Relaxed structures: Pbca HfO2(010) on R-3m Bi2Te2S(0001)

3 cells of HfO2(010) on 5 of Bi2Te2S(0001), with [10-1] along [10-10]; the film is strained by +2.5% and −2.7% in the plane and +0.4% along its normal. The learned potential PET-MAD placed the film on the substrate, for up to three pairs of terminations. DFT then relaxed up to 6 Å on each side of the interface, with the rest of the substrate held and the rest of the film rigid, and the same atoms of each slab alone.

The interface (30 Bi, 48 Hf, 96 O, 15 S and 30 Te atoms), relaxed in r2SCAN+rVV10:
219
Lattice="0 7.3771 0 -10.648 -3.6886 0 0 0 64" pbc="T T F"
Te -10.642 -3.686 7.455
Te -8.512 0.003 7.455
Te -4.253 0.003 7.455
Te -6.383 3.692 7.455
Te -2.124 3.692 7.455
Bi -8.513 -2.454 9.227
Bi -10.643 1.235 9.227
Bi -6.384 1.235 9.227
Bi -2.124 1.235 9.227
Bi -4.254 4.924 9.227
S -10.643 -1.227 10.969
S -6.384 -1.227 10.969
S -8.514 2.462 10.969
S -4.254 2.462 10.969
S -2.125 6.15 10.969
Bi -8.518 0 12.693
Bi -4.259 0 12.693
Bi 0 0 12.693
Bi -6.389 3.689 12.693
Bi -2.13 3.689 12.693
Te -8.518 -2.459 14.47
Te -6.389 1.229 14.47
Te -2.13 1.23 14.47
Te -4.259 4.918 14.47
Te 0 4.918 14.47
Te -6.389 -1.23 17.65
Te -8.518 2.459 17.65
Te -4.259 2.459 17.65
Te 0 2.459 17.65
Te -2.13 6.148 17.65
Bi -8.518 0 19.427
Bi -4.259 0 19.427
Bi 0 0 19.427
Bi -6.389 3.689 19.427
Bi -2.13 3.689 19.427
S -8.518 -2.459 21.157
S -6.389 1.229 21.157
S -2.13 1.23 21.157
S -4.259 4.918 21.157
S 0 4.918 21.157
Bi -6.389 -1.23 22.887
Bi -8.518 2.459 22.887
Bi -4.259 2.459 22.887
Bi 0 2.459 22.887
Bi -2.13 6.148 22.887
Te -8.518 0 24.664
Te -4.259 0 24.664
Te 0 0 24.664
Te -6.389 3.689 24.664
Te -2.13 3.689 24.664
Te -8.518 -2.459 27.844
Te -6.389 1.229 27.844
Te -2.13 1.23 27.844
Te -4.259 4.918 27.844
Te 0 4.918 27.844
Bi -6.389 -1.23 29.621
Bi -8.518 2.459 29.621
Bi -4.259 2.459 29.621
Bi 0 2.459 29.621
Bi -2.13 6.148 29.621
S -4.33 0.105 31.336
S -6.495 3.646 31.334
S -2.063 3.697 31.334
S -8.504 -0.032 31.415
S -10.553 3.616 31.399
Bi -4.26 4.903 32.948
Bi -2.135 1.224 33.039
Bi -6.365 1.232 33.083
Bi -8.523 -2.491 33.214
Bi -10.601 1.204 33.172
Te -4.171 2.543 34.723
Te -2.247 6.103 34.722
Te -6.269 -1.215 34.848
Te -0.07 2.38 34.928
Te -8.513 2.44 34.992
O -7.871 -2.576 37.214
O -5.42 3.626 37.231
O -0.712 4.835 37.207
O -8.836 0.003 37.269
O -1.696 0.045 37.332
O -4.264 1.094 37.272
Hf -9.319 -1.674 38.196
Hf -9.702 1.55 38.194
Hf -6.198 5.206 38.184
Hf -2.184 5.71 38.218
Hf -2.614 1.538 38.277
Hf -5.753 1.978 38.268
O -4.162 5.551 39.026
O -6.083 -0.125 39.07
O -7.703 1.871 39.079
O -0.605 1.879 39.098
O -9.624 3.573 39.071
O -2.524 3.578 39.051
O -7.826 -1.83 39.635
O -9.618 0.022 39.632
O -6.062 3.7 39.642
O -0.716 5.552 39.647
O -2.526 -0.002 39.671
O -4.262 1.864 39.687
Hf -4.428 -0.185 40.506
Hf -7.677 0.134 40.498
Hf -0.559 0.14 40.503
Hf -7.967 3.523 40.502
Hf -0.86 3.527 40.506
Hf -4.114 3.836 40.502
O -5.112 5.503 41.444
O -9.559 -2.803 41.467
O -6.016 0.882 41.461
O -8.666 1.824 41.45
O -1.568 1.828 41.451
O -2.461 4.584 41.455
O -7.792 -0.936 42.247
O -10.462 -0.013 42.261
O -3.38 -0.011 42.269
O -4.247 2.768 42.255
O -6.919 3.679 42.263
O -0.696 6.446 42.251
Hf -6.174 -1.976 43.2
Hf -9.479 -1.72 43.2
Hf -9.723 1.712 43.2
Hf -2.625 1.712 43.2
Hf -5.93 1.969 43.2
Hf -2.381 5.657 43.2
O -5.978 0.015 44.121
O -7.839 1.782 44.134
O -0.74 1.782 44.134
O -9.527 3.703 44.121
O -2.429 3.703 44.121
O -4.289 5.471 44.134
O -7.853 -1.899 44.591
O -9.542 0.021 44.578
O -2.443 0.021 44.578
O -4.304 1.79 44.591
O -5.993 3.71 44.578
O -0.755 5.478 44.591
Hf -4.351 -0.166 45.513
Hf -7.657 0.093 45.512
Hf -0.559 0.093 45.512
Hf -7.9 3.523 45.513
Hf -0.801 3.523 45.513
Hf -4.108 3.782 45.512
O -10.472 -1.874 46.453
O -6.039 -0.951 46.46
O -6.923 1.815 46.453
O -9.588 2.737 46.46
O -2.489 2.737 46.46
O -3.373 5.503 46.453
O -8.698 -0.029 47.26
O -1.6 -0.029 47.26
O -4.263 0.894 47.254
O -5.149 3.66 47.26
O -7.813 4.583 47.254
O -0.714 4.583 47.254
Hf -6.124 -2.009 48.202
Hf -9.428 -1.751 48.202
Hf -9.673 1.68 48.202
Hf -2.574 1.68 48.202
Hf -5.879 1.937 48.202
Hf -2.33 5.626 48.202
O -6.076 -0.056 49.122
O -7.764 1.863 49.136
O -0.665 1.863 49.136
O -9.625 3.633 49.122
O -2.526 3.632 49.122
O -4.215 5.552 49.136
O -7.753 -1.83 49.593
O -9.612 -0.061 49.579
O -2.514 -0.061 49.579
O -4.204 1.859 49.593
O -6.063 3.628 49.579
O -0.654 5.547 49.593
Hf -4.398 -0.135 50.514
Hf -7.703 0.125 50.514
Hf -0.605 0.125 50.514
Hf -7.947 3.554 50.514
Hf -0.848 3.554 50.514
Hf -4.154 3.814 50.514
O -9.563 -2.781 51.471
O -6.013 0.908 51.471
O -8.687 1.828 51.456
O -1.589 1.828 51.456
O -2.464 4.596 51.471
O -5.138 5.516 51.456
O -7.78 -0.963 52.254
O -10.43 -0.029 52.272
O -3.332 -0.029 52.272
O -4.231 2.726 52.254
O -6.881 3.66 52.272
O -0.681 6.414 52.254
Hf -6.195 -2.025 53.216
Hf -9.429 -1.702 53.219
Hf -9.744 1.663 53.216
Hf -2.645 1.663 53.216
Hf -5.879 1.986 53.219
Hf -2.33 5.675 53.219
O -6.041 0.012 54.062
O -7.837 1.847 54.064
O -0.739 1.847 54.064
O -9.591 3.7 54.062
O -2.492 3.7 54.062
O -4.288 5.535 54.064
O -7.846 -1.96 54.667
O -9.483 0.02 54.677
O -2.385 0.02 54.677
O -4.296 1.729 54.667
O -5.934 3.709 54.677
O -0.747 5.417 54.667
Hf -4.408 -0.326 55.481
Hf -7.511 0.172 55.496
Hf -0.412 0.172 55.496
Hf -7.957 3.362 55.481
Hf -0.858 3.362 55.481
Hf -3.961 3.86 55.496
O -6.048 -0.629 56.541
O -7.173 1.846 56.487
O -0.074 1.846 56.487
O -9.598 3.059 56.541
O -2.499 3.059 56.541
O -3.623 5.534 56.487

The strained slab of Pbca HfO2(010) alone (48 Hf and 96 O atoms), relaxed in r2SCAN+rVV10:
144
Lattice="0 7.3771 0 -10.648 -3.6886 0 0 0 33.6" pbc="T T F"
O -7.826 -2.508 7.147
O -4.277 1.179 7.148
O -0.728 4.868 7.147
O -8.912 0.009 7.199
O -1.812 0.009 7.2
O -5.363 3.697 7.199
Hf -9.287 -1.666 8.161
Hf -9.734 1.527 8.178
Hf -2.635 1.527 8.178
Hf -5.738 2.022 8.162
Hf -6.184 5.215 8.178
Hf -2.188 5.711 8.162
O -6.073 -0.112 9.005
O -7.708 1.87 9
O -0.609 1.87 9
O -9.622 3.576 9.005
O -2.524 3.576 9.005
O -4.158 5.559 9
O -7.816 -1.828 9.604
O -9.616 0.007 9.6
O -2.517 0.007 9.6
O -4.267 1.861 9.604
O -6.066 3.695 9.6
O -0.718 5.549 9.604
Hf -4.418 -0.175 10.446
Hf -7.658 0.143 10.441
Hf -0.56 0.143 10.441
Hf -7.968 3.514 10.446
Hf -0.869 3.514 10.446
Hf -4.109 3.832 10.442
O -9.559 -2.801 11.406
O -6.01 0.888 11.406
O -8.663 1.822 11.391
O -1.564 1.821 11.391
O -2.461 4.576 11.406
O -5.113 5.51 11.391
O -7.794 -0.927 12.194
O -10.471 -0.008 12.21
O -3.373 -0.008 12.21
O -4.245 2.762 12.194
O -6.922 3.68 12.21
O -0.696 6.45 12.194
Hf -6.173 -1.975 13.144
Hf -9.478 -1.719 13.144
Hf -9.722 1.713 13.144
Hf -2.623 1.714 13.144
Hf -5.929 1.97 13.144
Hf -2.379 5.659 13.144
O -5.977 0.016 14.065
O -7.837 1.784 14.077
O -0.739 1.784 14.077
O -9.526 3.704 14.065
O -2.427 3.704 14.065
O -4.288 5.472 14.077
O -7.852 -1.898 14.535
O -9.54 0.023 14.522
O -2.442 0.023 14.522
O -4.302 1.791 14.535
O -5.991 3.711 14.522
O -0.753 5.479 14.535
Hf -4.349 -0.164 15.456
Hf -7.656 0.094 15.456
Hf -0.557 0.094 15.456
Hf -7.899 3.524 15.456
Hf -0.8 3.524 15.456
Hf -4.106 3.783 15.456
O -10.47 -1.873 16.397
O -6.037 -0.95 16.404
O -6.921 1.816 16.397
O -9.586 2.739 16.404
O -2.488 2.739 16.404
O -3.372 5.504 16.397
O -8.697 -0.027 17.204
O -1.598 -0.027 17.204
O -4.262 0.895 17.197
O -5.148 3.661 17.204
O -7.811 4.584 17.197
O -0.713 4.584 17.197
Hf -6.122 -2.008 18.146
Hf -9.427 -1.75 18.146
Hf -9.672 1.681 18.146
Hf -2.573 1.681 18.146
Hf -5.878 1.938 18.146
Hf -2.328 5.627 18.146
O -6.074 -0.055 19.066
O -7.763 1.864 19.08
O -0.664 1.864 19.08
O -9.624 3.634 19.066
O -2.525 3.634 19.066
O -4.213 5.553 19.08
O -7.751 -1.829 19.537
O -9.611 -0.06 19.523
O -2.512 -0.059 19.523
O -4.202 1.86 19.537
O -6.062 3.629 19.523
O -0.653 5.548 19.537
Hf -4.396 -0.134 20.457
Hf -7.702 0.126 20.457
Hf -0.603 0.126 20.457
Hf -7.946 3.555 20.457
Hf -0.847 3.555 20.457
Hf -4.153 3.815 20.457
O -9.562 -2.779 21.415
O -6.012 0.909 21.415
O -8.686 1.829 21.4
O -1.587 1.829 21.4
O -2.463 4.598 21.415
O -5.136 5.518 21.4
O -7.778 -0.962 22.198
O -10.429 -0.028 22.215
O -3.33 -0.028 22.215
O -4.229 2.727 22.198
O -6.88 3.661 22.215
O -0.68 6.415 22.198
Hf -6.193 -2.024 23.159
Hf -9.427 -1.701 23.163
Hf -9.742 1.664 23.159
Hf -2.644 1.665 23.159
Hf -5.878 1.988 23.163
Hf -2.329 5.676 23.163
O -6.04 0.013 24.006
O -7.836 1.848 24.008
O -0.737 1.848 24.008
O -9.589 3.701 24.006
O -2.49 3.701 24.006
O -4.287 5.537 24.008
O -7.844 -1.959 24.611
O -9.482 0.021 24.621
O -2.383 0.021 24.621
O -4.295 1.73 24.611
O -5.932 3.71 24.621
O -0.746 5.418 24.611
Hf -4.406 -0.325 25.425
Hf -7.509 0.173 25.44
Hf -0.41 0.173 25.44
Hf -7.956 3.363 25.425
Hf -0.857 3.363 25.425
Hf -3.96 3.861 25.44
O -7.171 1.847 26.431
O -0.073 1.847 26.431
O -3.622 5.535 26.431
O -6.047 -0.628 26.485
O -9.596 3.061 26.485
O -2.498 3.061 26.485
